Relaxed structures from a DFT study of these cases:
- the reaction N-H* + MoO2Cl2 → N-MoO2Cl* + HCl at a full inhibitor layer of hexafluoroacetylacetone (enol) (bound by Hhfac + NH2* → C5HO2F6* + NH3; 1.7 per nm²), less one molecule per cell, on amorphous Si3N4 with 4.3 NH2 and 4.3 NH per nm²
- MoO2Cl2 adsorbed on a full inhibitor layer of hexafluoroacetylacetone (enol) (bound by Hhfac + NH2* → C5HO2F6* + NH3; 1.7 per nm²), less one molecule per cell, on amorphous Si3N4 with 4.3 NH2 and 4.3 NH per nm²
- the reaction [C5HF6O2]* + MoO2Cl2 → Cl* + [C5HF6O2]MoO2Cl at a full inhibitor layer of hexafluoroacetylacetone (enol) (bound by Hhfac + NH2* → C5HO2F6* + NH3; 1.7 per nm²), less one molecule per cell, on amorphous Si3N4 with 4.3 NH2 and 4.3 NH per nm²
- the reaction N-H* + MoO2Cl2 → N-MoO2Cl* + HCl at a full inhibitor layer of hexafluoroacetylacetone (enol) (bound by Hhfac + NH2* → C5HO2F6* + NH3; 1.7 per nm²) on amorphous Si3N4 with 4.3 NH2 and 4.3 NH per nm²
- MoO2Cl2 adsorbed on a full inhibitor layer of hexafluoroacetylacetone (enol) (bound by Hhfac + NH2* → C5HO2F6* + NH3; 1.7 per nm²) on amorphous Si3N4 with 4.3 NH2 and 4.3 NH per nm²
- the reaction [C5HF6O2]* + MoO2Cl2 → Cl* + [C5HF6O2]MoO2Cl at a full inhibitor layer of hexafluoroacetylacetone (enol) (bound by Hhfac + NH2* → C5HO2F6* + NH3; 1.7 per nm²) on amorphous Si3N4 with 4.3 NH2 and 4.3 NH per nm²

They can include metastable forms and reference structures, such as a clean host or a free molecule. Learned potentials proposed many of the starting structures, and made any amorphous part.

A slab (C5ClF6H25N44O2Si31), relaxed in r2SCAN+rVV10 with the first 39 atoms held:
114
Lattice="10.7284 0 0 0.5929 10.8538 0 0 0 27.5" pbc="T T F"
H 2.188 4.547 6
H 5.754 2.33 6.18
H 10.494 4.261 6.169
H 3.997 7.335 6.398
H 6.981 8.052 6.417
H 3.483 2.948 6.589
H 6.258 10.457 6.727
H 5.228 4.859 6.786
Si 1.007 4.577 6.898
H 1.956 8.568 7.009
H 10.335 1.802 7.178
N 3.734 6.919 7.282
Si 5.192 1.868 7.478
N 3.711 2.662 7.536
N 8.811 6.255 7.483
H 2.967 10.382 7.474
N 5.474 0.144 7.553
H 8.732 0.884 7.605
H 11.187 8.916 7.608
N 0.959 6.191 7.706
Si 7.428 7.49 7.714
N 8.138 0.096 7.828
Si 4.791 5.75 7.882
Si 2.231 7.385 7.867
N 10.335 8.554 8.019
N 1.193 3.546 8.275
Si 10.277 6.88 8.401
N 3.258 10.443 8.433
Si 10.619 2.415 8.501
N 6.178 6.616 8.522
Si 6.697 0.455 8.707
N 6.376 2.136 8.839
Si 2.889 3.427 8.774
Si 9.291 9.658 8.783
Si 8.696 4.95 8.914
N 7.897 8.588 8.904
N 9.094 3.269 8.985
N 3.942 4.813 9.137
N 2.371 7.853 9.543
Si 2.257 0.798 9.615
N 0.533 1.131 9.561
Si 3.482 9.261 9.632
Si 7.501 3.027 9.838
N 9.799 5.969 9.783
N 7.27 4.736 9.882
N 3.066 2.268 10.008
N 4.982 8.645 10.028
Si 6.642 8.915 10.036
Si 6.421 6.192 10.209
N 7.102 10.527 10.349
N 9.644 10.505 10.326
Si 3.916 5.101 10.826
N 3.423 10.563 10.803
Si 10.53 0.25 10.905
Si 1.951 7.07 11.117
N 7.059 7.578 11.074
N 5.011 6.293 11.228
N 2.294 5.348 11.287
Si 10.034 5.732 11.436
N 7.805 2.456 11.455
Si 8.42 10.325 11.518
Si 3.659 2.456 11.631
N 4.633 3.802 11.605
Si 4.687 7.941 11.626
N 0.96 9.66 11.613
N 10.53 4.103 11.776
N 11.094 7.045 11.787
N 4.754 1.27 12.23
N 3.031 7.993 12.151
Si 4.393 10.707 12.241
N 10.511 1.352 12.277
Si 9.453 2.769 12.272
Si 1.436 4.258 12.4
N 8.938 8.843 12.403
Si 6.471 1.775 12.546
H 5.102 4.023 12.479
N 8.681 5.961 12.468
Si 7.944 7.466 12.493
Si 10.632 8.571 12.472
N 2.231 2.708 12.611
N 5.288 9.268 12.607
Si 2.143 9.366 12.849
N 7.403 0.388 12.9
Si 1.302 1.377 13.227
H 8.574 5.268 13.202
N 2.966 10.825 13.303
H 5.416 9.117 13.6
H 7.912 10.694 13.743
N 6.227 2.887 13.82
N 9.08 3.242 13.901
O 6.948 7.44 13.886
N 0.876 8.841 13.885
N 1.296 4.876 14
H 1.032 5.844 14.125
H 7.014 3.4 14.193
F 4.677 5.829 14.164
H 9.911 3.662 14.317
H 8.807 2.479 14.511
H 5.48 2.732 14.479
H 2.002 4.611 14.671
H 0.903 8.258 14.705
C 6.765 6.653 14.918
O 9.677 7.094 14.961
Cl 0.816 1.688 15.213
C 5.276 6.445 15.192
F 4.674 7.64 15.35
C 9.088 6.368 15.735
C 7.671 6.097 15.757
F 5.045 5.722 16.291
H 7.291 5.477 16.556
F 9.791 4.343 16.779
F 0.446 6.013 16.829
C 9.89 5.68 16.869
F 9.398 6.041 18.07

A molecule (C5ClF6HMoO4), relaxed in r2SCAN+rVV10:
18
C5ClF6HMoO4
O 1.098 0.579 0.953
C 0.581 -0.58 0.907
C -0.394 -1.014 0.031
C -0.885 -0.112 -0.912
O -0.528 1.082 -1.059
C -1.973 -0.554 -1.906
F -3.055 0.213 -1.762
F -2.329 -1.829 -1.714
F -1.522 -0.426 -3.155
C 1.155 -1.532 1.965
F 2.471 -1.669 1.784
F 0.945 -1.035 3.186
F 0.592 -2.743 1.9
H -0.767 -2.023 0.076
Mo 0.885 2.372 -0.115
O -0.344 3.484 0.141
O 1.566 2.675 -1.619
Cl 2.505 3.112 1.3

A slab (C5Cl2F6H27MoN45O4Si31), relaxed in r2SCAN+rVV10 with the first 39 atoms held:
121
Lattice="10.7284 0 0 0.5929 10.8538 0 0 0 25" pbc="T T F"
H 2.188 4.547 6
H 5.754 2.33 6.18
H 10.494 4.261 6.169
H 3.997 7.335 6.398
H 6.981 8.052 6.418
H 3.483 2.948 6.589
H 6.258 10.457 6.727
H 5.228 4.859 6.786
Si 1.007 4.577 6.898
H 1.956 8.568 7.009
H 10.335 1.802 7.179
N 3.734 6.919 7.282
Si 5.192 1.868 7.478
N 3.711 2.662 7.536
N 8.811 6.255 7.483
H 2.967 10.382 7.474
N 5.474 0.144 7.553
H 8.732 0.884 7.606
H 11.187 8.916 7.608
N 0.959 6.191 7.706
Si 7.428 7.49 7.714
N 8.138 0.096 7.828
Si 4.791 5.75 7.882
Si 2.231 7.385 7.867
N 10.335 8.554 8.019
N 1.193 3.546 8.275
Si 10.277 6.88 8.401
N 3.258 10.443 8.433
Si 10.619 2.415 8.501
N 6.178 6.616 8.522
Si 6.697 0.455 8.707
N 6.376 2.136 8.839
Si 2.889 3.427 8.774
Si 9.291 9.658 8.783
Si 8.696 4.95 8.914
N 7.897 8.588 8.904
N 9.094 3.269 8.985
N 3.942 4.813 9.137
N 2.371 7.853 9.543
Si 2.259 0.793 9.615
N 0.536 1.129 9.552
Si 3.489 9.262 9.632
Si 7.496 3.031 9.844
N 9.807 5.958 9.787
N 7.277 4.744 9.892
N 3.066 2.263 10.002
N 4.981 8.631 10.006
Si 6.641 8.917 10.044
Si 6.428 6.205 10.217
N 7.102 10.531 10.344
N 9.641 10.51 10.32
Si 3.937 5.095 10.823
N 3.421 10.56 10.811
Si 10.524 0.255 10.888
Si 1.962 7.085 11.098
N 7.043 7.59 11.101
N 5.013 6.291 11.237
N 2.31 5.357 11.286
N 7.798 2.467 11.463
Si 10.02 5.757 11.451
Si 8.417 10.332 11.52
Si 3.673 2.456 11.615
N 4.665 3.785 11.571
Si 4.701 7.944 11.624
N 0.96 9.675 11.614
N 10.521 4.123 11.846
N 11.107 7.055 11.766
N 3.031 7.996 12.141
N 4.74 1.27 12.234
N 10.507 1.366 12.247
Si 9.423 2.762 12.285
Si 1.454 4.261 12.332
Si 4.386 10.71 12.262
Si 10.627 8.581 12.443
N 8.95 8.858 12.39
H 5.036 4.039 12.485
N 8.722 6.025 12.523
Si 6.451 1.784 12.568
N 2.219 2.732 12.578
Si 7.9 7.507 12.568
N 5.253 9.28 12.594
Si 2.14 9.362 12.847
N 7.382 0.39 12.893
Si 1.293 1.395 13.165
H 8.56 5.312 13.226
N 2.929 10.848 13.309
H 5.716 9.112 13.482
H 1.174 6.096 13.692
H 7.922 10.725 13.757
N 6.199 2.844 13.86
N 9.012 3.171 13.918
N 1.407 5.128 13.936
N 0.863 8.812 13.878
N 6.993 7.602 14.032
O 4.114 5.102 14.09
H 6.868 3.52 14.185
H 6.367 6.839 14.264
H 8.49 2.458 14.417
H 5.348 2.799 14.406
H 9.823 3.363 14.494
H 0.635 4.804 14.514
O 0.775 1.77 14.723
H 0.969 8.232 14.697
H 7.496 7.884 14.863
O 3.554 2.292 15.262
Mo 3.104 5.395 15.423
F 5.747 10.747 15.361
O 2.855 7.058 15.488
F 9.526 0.164 15.649
C 0.937 1.145 15.871
C 3.376 1.323 15.981
C 4.648 0.558 16.429
C 2.106 0.839 16.469
C 10.327 0.809 16.511
Cl 1.426 4.34 16.753
F 5.586 1.401 16.857
F 9.696 1.948 16.855
Cl 4.622 4.991 17.1
H 2.087 0.225 17.357
F 5.009 10.511 17.389
F 10.458 0.059 17.606

A slab (C5Cl2F6H27MoN45O4Si31), relaxed in r2SCAN+rVV10 with the first 39 atoms held:
121
Lattice="10.7284 0 0 0.5929 10.8538 0 0 0 25" pbc="T T F"
H 2.188 4.547 6
H 5.754 2.33 6.18
H 10.494 4.261 6.169
H 3.997 7.335 6.398
H 6.981 8.052 6.418
H 3.483 2.948 6.589
H 6.258 10.457 6.727
H 5.228 4.859 6.786
Si 1.007 4.577 6.898
H 1.956 8.568 7.009
H 10.335 1.802 7.179
N 3.734 6.919 7.282
Si 5.192 1.868 7.478
N 3.711 2.662 7.536
N 8.811 6.255 7.483
H 2.967 10.382 7.474
N 5.474 0.144 7.553
H 8.732 0.884 7.606
H 11.187 8.916 7.608
N 0.959 6.191 7.706
Si 7.428 7.49 7.714
N 8.138 0.096 7.828
Si 4.791 5.75 7.882
Si 2.231 7.385 7.867
N 10.335 8.554 8.019
N 1.193 3.546 8.275
Si 10.277 6.88 8.401
N 3.258 10.443 8.433
Si 10.619 2.415 8.501
N 6.178 6.616 8.522
Si 6.697 0.455 8.707
N 6.376 2.136 8.839
Si 2.889 3.427 8.774
Si 9.291 9.658 8.783
Si 8.696 4.95 8.914
N 7.897 8.588 8.904
N 9.094 3.269 8.985
N 3.942 4.813 9.137
N 2.371 7.853 9.543
N 0.538 1.127 9.545
Si 2.26 0.795 9.615
Si 3.49 9.261 9.63
Si 7.495 3.032 9.844
N 9.804 5.958 9.785
N 7.277 4.745 9.894
N 3.057 2.27 10.014
N 4.982 8.629 10.003
Si 6.641 8.919 10.044
Si 6.428 6.207 10.219
N 7.104 10.532 10.343
N 9.643 10.512 10.314
Si 3.933 5.096 10.823
N 3.423 10.559 10.809
Si 10.525 0.258 10.882
Si 1.962 7.085 11.091
N 7.037 7.595 11.111
N 5.014 6.289 11.236
N 2.309 5.356 11.288
Si 10.021 5.763 11.448
N 7.792 2.473 11.466
Si 8.423 10.331 11.516
Si 3.661 2.46 11.633
N 4.65 3.792 11.592
Si 4.707 7.944 11.625
N 0.964 9.682 11.616
N 11.107 7.064 11.744
N 10.52 4.128 11.844
N 3.032 7.996 12.137
N 4.738 1.272 12.234
N 10.503 1.374 12.231
Si 9.422 2.768 12.284
Si 1.445 4.273 12.349
Si 4.388 10.71 12.256
Si 10.636 8.581 12.439
N 8.963 8.861 12.38
H 5.058 4.027 12.494
N 8.731 6.036 12.531
Si 6.452 1.779 12.567
N 2.214 2.743 12.614
Si 7.909 7.519 12.573
N 5.248 9.28 12.597
Si 2.145 9.363 12.843
N 7.379 0.382 12.886
Si 1.278 1.392 13.17
H 8.545 5.307 13.214
N 2.932 10.85 13.304
H 5.772 9.13 13.455
H 1.588 6.164 13.669
H 7.951 10.731 13.76
N 6.196 2.836 13.86
N 9.024 3.192 13.915
N 1.352 5.203 13.926
N 0.877 8.799 13.876
N 7.033 7.666 14.048
H 6.849 3.529 14.18
H 0.37 5.255 14.202
H 6.366 6.954 14.323
H 8.485 2.497 14.422
H 5.379 2.73 14.446
H 9.842 3.37 14.488
Cl 4.216 5.407 14.523
O 0.715 1.704 14.711
H 0.953 8.223 14.704
H 7.572 7.949 14.856
F 5.418 0.113 15.385
O 3.574 2.03 15.374
F 9.376 0.153 15.567
C 0.816 1.048 15.851
C 3.261 0.991 15.921
F 4.484 9.532 15.939
Mo 2.339 5.072 15.964
C 4.945 10.771 16.173
O 1.149 3.91 16.268
O 1.666 6.577 16.316
C 1.952 0.646 16.443
C 10.18 0.767 16.454
F 9.579 1.922 16.791
H 2.483 10.845 17.303
F 5.352 10.823 17.45
F 10.254 0.003 17.546
Cl 3.796 4.653 17.679

A slab (C5Cl2F6H27MoN45O4Si31), relaxed in r2SCAN+rVV10 with the first 39 atoms held:
121
Lattice="10.7284 0 0 0.5929 10.8538 0 0 0 25" pbc="T T F"
H 2.188 4.547 6
H 5.754 2.33 6.18
H 10.494 4.261 6.169
H 3.997 7.335 6.398
H 6.981 8.052 6.418
H 3.483 2.948 6.589
H 6.258 10.457 6.727
H 5.228 4.859 6.786
Si 1.007 4.577 6.898
H 1.956 8.568 7.009
H 10.335 1.802 7.179
N 3.734 6.919 7.282
Si 5.192 1.868 7.478
N 3.711 2.662 7.536
N 8.811 6.255 7.483
H 2.967 10.382 7.474
N 5.474 0.144 7.553
H 8.732 0.884 7.606
H 11.187 8.916 7.608
N 0.959 6.191 7.706
Si 7.428 7.49 7.714
N 8.138 0.096 7.828
Si 4.791 5.75 7.882
Si 2.231 7.385 7.867
N 10.335 8.554 8.019
N 1.193 3.546 8.275
Si 10.277 6.88 8.401
N 3.258 10.443 8.433
Si 10.619 2.415 8.501
N 6.178 6.616 8.522
Si 6.697 0.455 8.707
N 6.376 2.136 8.839
Si 2.889 3.427 8.774
Si 9.291 9.658 8.783
Si 8.696 4.95 8.914
N 7.897 8.588 8.904
N 9.094 3.269 8.985
N 3.942 4.813 9.137
N 2.371 7.853 9.543
N 0.536 1.128 9.55
Si 2.259 0.794 9.614
Si 3.489 9.261 9.631
Si 7.495 3.032 9.843
N 9.807 5.959 9.788
N 7.277 4.744 9.892
N 3.062 2.264 10.004
N 4.981 8.631 10.006
Si 6.641 8.917 10.043
Si 6.428 6.205 10.217
N 7.103 10.531 10.343
N 9.642 10.51 10.319
Si 3.938 5.095 10.824
N 3.42 10.56 10.809
Si 10.525 0.254 10.886
Si 1.964 7.085 11.101
N 7.043 7.591 11.102
N 5.015 6.291 11.237
N 2.313 5.358 11.293
N 7.798 2.469 11.462
Si 10.022 5.757 11.451
Si 8.418 10.331 11.518
Si 3.674 2.457 11.617
N 4.668 3.784 11.57
Si 4.705 7.944 11.625
N 0.963 9.675 11.613
N 10.525 4.124 11.846
N 11.109 7.055 11.77
N 3.034 7.997 12.142
N 4.743 1.269 12.231
N 10.509 1.368 12.243
Si 9.426 2.763 12.282
Si 1.456 4.263 12.34
Si 4.389 10.71 12.254
Si 10.629 8.583 12.443
N 8.952 8.858 12.39
H 5.043 4.03 12.485
N 8.721 6.023 12.521
Si 6.454 1.784 12.564
N 2.225 2.735 12.589
Si 7.902 7.507 12.568
N 5.259 9.283 12.592
Si 2.143 9.362 12.846
N 7.384 0.389 12.89
Si 1.293 1.396 13.166
H 8.563 5.311 13.228
N 2.933 10.848 13.306
H 5.727 9.116 13.478
H 1.127 6.08 13.721
N 6.193 2.853 13.849
H 7.93 10.726 13.756
N 9.012 3.172 13.913
N 1.401 5.118 13.949
N 0.863 8.82 13.879
N 6.998 7.608 14.034
O 4.11 5.101 14.083
H 6.865 3.521 14.183
H 6.374 6.846 14.274
H 8.486 2.46 14.408
H 5.385 2.729 14.445
H 9.823 3.355 14.491
H 0.653 4.756 14.537
O 0.785 1.776 14.723
H 0.973 8.236 14.695
H 7.506 7.893 14.861
O 3.634 2.009 15.332
Mo 3.116 5.419 15.421
F 5.518 0.147 15.485
O 2.828 7.078 15.46
F 9.419 0.235 15.574
C 0.877 1.088 15.849
C 3.323 0.989 15.91
F 4.58 9.544 15.96
C 5.01 10.787 16.218
C 2.008 0.65 16.425
C 10.241 0.824 16.458
Cl 1.522 4.269 16.75
F 9.666 1.991 16.809
Cl 4.673 5.081 17.077
H 2.534 10.843 17.278
F 10.307 0.053 17.545
F 5.352 10.844 17.514

A slab (C5F6H27N45O2Si31), relaxed in r2SCAN+rVV10 with the first 39 atoms held:
116
Lattice="10.7284 0 0 0.5929 10.8538 0 0 0 25" pbc="T T F"
H 2.188 4.547 6
H 5.754 2.33 6.18
H 10.494 4.261 6.169
H 3.997 7.335 6.398
H 6.981 8.052 6.418
H 3.483 2.948 6.589
H 6.258 10.457 6.727
H 5.228 4.859 6.786
Si 1.007 4.577 6.898
H 1.956 8.568 7.009
H 10.335 1.802 7.179
N 3.734 6.919 7.282
Si 5.192 1.868 7.478
N 3.711 2.662 7.536
N 8.811 6.255 7.483
H 2.967 10.382 7.474
N 5.474 0.144 7.553
H 8.732 0.884 7.606
H 11.187 8.916 7.608
N 0.959 6.191 7.706
Si 7.428 7.49 7.714
N 8.138 0.096 7.828
Si 4.791 5.75 7.882
Si 2.231 7.385 7.867
N 10.335 8.554 8.019
N 1.193 3.546 8.275
Si 10.277 6.88 8.401
N 3.258 10.443 8.433
Si 10.619 2.415 8.501
N 6.178 6.616 8.522
Si 6.697 0.455 8.707
N 6.376 2.136 8.839
Si 2.889 3.427 8.774
Si 9.291 9.658 8.783
Si 8.696 4.95 8.914
N 7.897 8.588 8.904
N 9.094 3.269 8.985
N 3.942 4.813 9.137
N 2.371 7.853 9.543
Si 2.264 0.795 9.615
N 0.54 1.132 9.555
Si 3.485 9.259 9.629
Si 7.499 3.028 9.841
N 9.796 5.971 9.785
N 7.274 4.74 9.892
N 3.079 2.261 9.997
N 4.98 8.629 9.998
Si 6.64 8.919 10.039
Si 6.424 6.199 10.216
N 7.103 10.532 10.345
N 9.642 10.515 10.316
Si 3.918 5.095 10.825
N 3.425 10.559 10.811
Si 10.524 0.258 10.886
Si 1.963 7.063 11.102
N 7.028 7.594 11.104
N 5.011 6.283 11.244
N 2.291 5.34 11.272
Si 10.027 5.747 11.443
N 7.798 2.459 11.459
Si 8.422 10.337 11.516
Si 3.661 2.449 11.621
N 4.627 3.797 11.607
Si 4.711 7.943 11.613
N 0.963 9.675 11.608
N 10.516 4.115 11.791
N 11.109 7.047 11.769
N 3.039 7.988 12.138
N 4.747 1.271 12.239
N 10.493 1.355 12.255
Si 9.438 2.775 12.275
Si 4.391 10.709 12.26
Si 1.433 4.251 12.377
Si 10.636 8.572 12.429
N 8.959 8.86 12.377
H 5.106 4.005 12.481
N 8.717 6.02 12.506
Si 6.462 1.782 12.559
N 2.206 2.694 12.561
Si 7.916 7.509 12.55
N 5.256 9.277 12.591
Si 2.148 9.355 12.827
N 7.389 0.389 12.9
Si 1.288 1.377 13.161
H 8.573 5.324 13.229
N 2.934 10.832 13.31
H 5.763 9.119 13.455
H 7.905 10.704 13.75
N 6.21 2.897 13.822
N 9.079 3.212 13.915
N 0.872 8.808 13.874
N 1.378 4.832 14.002
N 7.035 7.635 14.038
H 1.232 5.822 14.141
H 6.996 3.399 14.209
H 9.89 3.648 14.347
H 6.443 6.856 14.297
H 8.78 2.449 14.511
H 5.443 2.743 14.463
H 2.114 4.491 14.607
H 0.971 8.146 14.629
O 0.765 1.693 14.742
H 7.59 7.903 14.84
O 3.573 2.204 15.296
F 5.702 10.558 15.475
F 9.484 0.154 15.653
C 0.937 1.053 15.868
C 3.383 1.235 16.008
C 4.647 0.473 16.485
C 2.107 0.742 16.472
C 10.332 0.714 16.521
F 5.62 1.323 16.819
F 9.753 1.852 16.961
H 2.08 0.116 17.351
F 5.013 10.52 17.532
F 11.057 10.747 17.569

A slab (C5Cl2F6H27MoN45O4Si31), relaxed in r2SCAN+rVV10 with the first 39 atoms held:
121
Lattice="10.7284 0 0 0.5929 10.8538 0 0 0 25" pbc="T T F"
H 2.188 4.547 6
H 5.754 2.33 6.18
H 10.494 4.261 6.169
H 3.997 7.335 6.398
H 6.981 8.052 6.418
H 3.483 2.948 6.589
H 6.258 10.457 6.727
H 5.228 4.859 6.786
Si 1.007 4.577 6.898
H 1.956 8.568 7.009
H 10.335 1.802 7.179
N 3.734 6.919 7.282
Si 5.192 1.868 7.478
N 3.711 2.662 7.536
N 8.811 6.255 7.483
H 2.967 10.382 7.474
N 5.474 0.144 7.553
H 8.732 0.884 7.606
H 11.187 8.916 7.608
N 0.959 6.191 7.706
Si 7.428 7.49 7.714
N 8.138 0.096 7.828
Si 4.791 5.75 7.882
Si 2.231 7.385 7.867
N 10.335 8.554 8.019
N 1.193 3.546 8.275
Si 10.277 6.88 8.401
N 3.258 10.443 8.433
Si 10.619 2.415 8.501
N 6.178 6.616 8.522
Si 6.697 0.455 8.707
N 6.376 2.136 8.839
Si 2.889 3.427 8.774
Si 9.291 9.658 8.783
Si 8.696 4.95 8.914
N 7.897 8.588 8.904
N 9.094 3.269 8.985
N 3.942 4.813 9.137
N 2.371 7.853 9.543
Si 2.266 0.795 9.613
N 0.546 1.139 9.558
Si 3.485 9.263 9.633
Si 7.5 3.027 9.843
N 9.804 5.964 9.789
N 7.272 4.74 9.883
N 3.083 2.261 9.993
N 4.978 8.632 10
Si 6.637 8.923 10.036
Si 6.427 6.202 10.219
N 7.103 10.534 10.341
N 9.645 10.525 10.308
Si 3.938 5.093 10.824
N 3.43 10.564 10.811
Si 10.529 0.253 10.882
Si 1.957 7.092 11.112
N 7.015 7.603 11.102
N 5.01 6.288 11.238
N 2.312 5.357 11.308
N 7.805 2.456 11.456
Si 10.009 5.773 11.454
Si 8.425 10.341 11.509
Si 3.689 2.439 11.605
N 4.644 3.792 11.598
Si 4.717 7.945 11.621
N 0.976 9.668 11.59
N 11.111 7.05 11.791
N 10.514 4.138 11.856
N 3.04 7.992 12.148
N 4.756 1.263 12.236
N 10.495 1.355 12.253
Si 9.425 2.766 12.312
Si 1.447 4.224 12.287
N 8.956 8.864 12.346
Si 4.395 10.704 12.26
Si 10.628 8.59 12.44
N 2.217 2.698 12.539
H 5.123 3.995 12.477
N 8.653 6 12.461
Si 7.903 7.521 12.547
Si 6.474 1.78 12.567
N 5.256 9.276 12.605
N 7.403 0.388 12.898
Si 2.137 9.359 12.85
Si 1.287 1.376 13.153
N 2.936 10.841 13.309
H 8.781 5.577 13.376
H 5.793 9.12 13.457
H 7.915 10.689 13.74
N 6.202 2.902 13.806
N 9.064 3.114 13.943
N 0.841 8.868 13.873
N 7.047 7.655 14.042
N 1.467 4.803 14.053
H 6.983 3.422 14.178
H 6.388 6.906 14.234
O 4.462 5.328 14.418
H 0.626 5.429 14.356
H 5.451 2.734 14.462
H 9.489 3.881 14.451
H 8.819 2.359 14.565
H 1.275 3.93 14.571
O 0.847 1.808 14.731
H 0.847 8.252 14.674
H 7.685 7.705 14.831
Mo 2.991 5.601 15.182
O 3.639 2.085 15.333
O 2.825 7.261 15.284
F 5.592 0.29 15.525
F 9.45 0.296 15.537
Cl 10.073 6.194 15.478
C 0.924 1.097 15.846
C 3.363 1.054 15.914
F 4.7 9.637 15.996
C 4.492 0.043 16.24
C 2.059 0.678 16.429
C 10.289 0.807 16.448
F 9.742 1.959 16.887
Cl 3.008 4.732 17.246
H 2.002 0.005 17.272
F 4.808 0.132 17.544
F 10.951 10.818 17.479

A slab (C5ClF6H26MoN45O4Si31), relaxed in r2SCAN+rVV10 with the first 39 atoms held:
119
Lattice="10.7284 0 0 0.5929 10.8538 0 0 0 25" pbc="T T F"
H 2.188 4.547 6
H 5.754 2.33 6.18
H 10.494 4.261 6.169
H 3.997 7.335 6.398
H 6.981 8.052 6.418
H 3.483 2.948 6.589
H 6.258 10.457 6.727
H 5.228 4.859 6.786
Si 1.007 4.577 6.898
H 1.956 8.568 7.009
H 10.335 1.802 7.179
N 3.734 6.919 7.282
Si 5.192 1.868 7.478
N 3.711 2.662 7.536
N 8.811 6.255 7.483
H 2.967 10.382 7.474
N 5.474 0.144 7.553
H 8.732 0.884 7.606
H 11.187 8.916 7.608
N 0.959 6.191 7.706
Si 7.428 7.49 7.714
N 8.138 0.096 7.828
Si 4.791 5.75 7.882
Si 2.231 7.385 7.867
N 10.335 8.554 8.019
N 1.193 3.546 8.275
Si 10.277 6.88 8.401
N 3.258 10.443 8.433
Si 10.619 2.415 8.501
N 6.178 6.616 8.522
Si 6.697 0.455 8.707
N 6.376 2.136 8.839
Si 2.889 3.427 8.774
Si 9.291 9.658 8.783
Si 8.696 4.95 8.914
N 7.897 8.588 8.904
N 9.094 3.269 8.985
N 3.942 4.813 9.137
N 2.371 7.853 9.543
Si 2.263 0.795 9.615
N 0.539 1.133 9.555
Si 3.488 9.26 9.629
Si 7.498 3.029 9.843
N 9.802 5.963 9.784
N 7.277 4.743 9.895
N 3.069 2.267 10.006
N 4.981 8.629 10.001
Si 6.64 8.916 10.043
Si 6.425 6.203 10.217
N 7.102 10.53 10.343
N 9.642 10.516 10.317
Si 3.929 5.097 10.823
N 3.425 10.56 10.807
Si 10.526 0.258 10.888
Si 1.96 7.078 11.102
N 7.038 7.589 11.103
N 5.01 6.29 11.241
N 2.299 5.349 11.272
Si 10.022 5.76 11.443
N 7.798 2.466 11.463
Si 8.42 10.33 11.516
Si 3.671 2.457 11.624
N 4.644 3.801 11.606
Si 4.703 7.946 11.621
N 0.963 9.676 11.605
N 10.514 4.121 11.813
N 11.104 7.058 11.759
N 3.033 7.992 12.143
N 4.746 1.271 12.23
N 10.507 1.367 12.253
Si 9.428 2.767 12.281
Si 1.435 4.256 12.333
Si 4.39 10.711 12.253
Si 10.631 8.581 12.438
N 8.953 8.856 12.383
H 5.056 4.033 12.508
N 8.738 6.032 12.533
Si 6.459 1.779 12.567
N 2.224 2.733 12.589
Si 7.904 7.509 12.565
N 5.255 9.282 12.59
Si 2.139 9.361 12.838
N 7.388 0.385 12.891
Si 1.295 1.397 13.174
H 8.53 5.294 13.197
N 2.931 10.843 13.298
H 5.753 9.119 13.46
N 6.206 2.852 13.848
H 7.934 10.718 13.755
N 9.043 3.212 13.909
N 1.359 5.023 13.936
N 0.861 8.825 13.875
H 0.618 5.725 13.974
N 6.991 7.61 14.026
H 6.899 3.5 14.182
H 6.331 6.871 14.244
H 9.863 3.525 14.417
H 8.603 2.49 14.468
H 5.406 2.734 14.453
O 4.242 5.133 14.601
O 0.815 1.764 14.745
H 0.992 8.204 14.662
H 7.505 7.856 14.862
O 3.691 1.801 15.312
Mo 2.696 5.373 15.26
F 6.089 10.73 15.486
F 9.377 0.313 15.586
O 2.508 6.992 15.713
C 0.885 1.033 15.844
C 3.327 0.794 15.881
F 4.492 9.323 15.9
C 4.965 10.544 16.189
C 1.996 0.516 16.393
C 10.245 0.834 16.468
F 9.745 2.028 16.85
Cl 2.331 4.125 17.124
H 2.488 10.69 17.229
F 10.278 0.04 17.54
F 5.282 10.56 17.496
